Relaxed structures: Au7In3 with Ga on 9 of 18 In sites

The cell and atoms relaxed within their starting symmetry. The learned potential PET-MAD chose the sites of any additives.

The crystal (Au42Ga9In9), relaxed in r2SCAN:
60
Lattice="8.4402 0.0815 0.0607 0.1137 12.2918 0.1018 0.0165 -6.057 10.6116" pbc="T T T"
Au 4.738 0.043 0.122
In 2.156 10.139 0.113
Au 3.84 2.852 0.203
Au 7.651 9.994 0.485
Au 2.963 7.525 0.989
Au 7.47 4.506 1.266
In 0.237 7.212 1.382
Au 1.889 4.819 1.472
In 2.177 1.175 1.847
Au 5.689 7.152 1.785
Ga 4.617 4.752 1.871
Ga 6.367 -0.821 2.19
Au 7.683 1.532 2.273
Au 3.899 10.64 2.31
Au 0.677 -1.15 2.454
Au 4.824 1.353 2.646
Ga 0.354 3.754 3.394
Au 7.508 8.985 3.407
Au 3.129 6.289 3.515
Ga 4.639 8.482 3.747
Au 1.98 8.878 3.668
Au 3.095 3.33 3.779
Au 6.04 3.694 3.801
Au 7.437 6.119 3.787
Au 5.484 -1.566 4.632
Au 2.704 -0.777 4.583
Au 0.97 1.544 4.572
Au 6.627 1.139 4.935
In 8.231 -1.242 5.262
Ga 4.035 1.319 5.332
Au 1.333 5.149 5.409
Ga 0.351 7.588 5.42
In 4.406 5.046 5.752
Au 5.995 7.595 5.779
Au 3.037 7.584 6.09
Au 7.101 4.815 6.363
Au 2.635 2.891 6.83
In 3.725 -2.085 6.924
Au 1.537 0.014 6.986
In 8.107 2.323 7.092
Au 0.923 -3.011 7.218
Au 5.553 0.166 7.318
Au 6.536 -2.45 7.39
Au 5.37 2.955 7.687
Au 7.647 7.163 8.093
Au 0.869 4.705 8.204
Au 4.636 -4.452 8.295
Au 3.672 5.153 8.503
Ga 2.162 7.273 8.679
Ga 6.447 5.023 9.025
In 8.213 -0.887 9.084
Ga 3.954 1.27 9.116
Au 1.364 1.773 9.248
Au 2.684 -1.035 9.326
Au 7.021 1.516 9.751
Au 5.446 -0.94 9.977
Au 1.037 -3.226 10.245
In 6.582 -3.794 10.355
Au 0.375 -5.918 10.454
Au 4.953 3.278 10.654
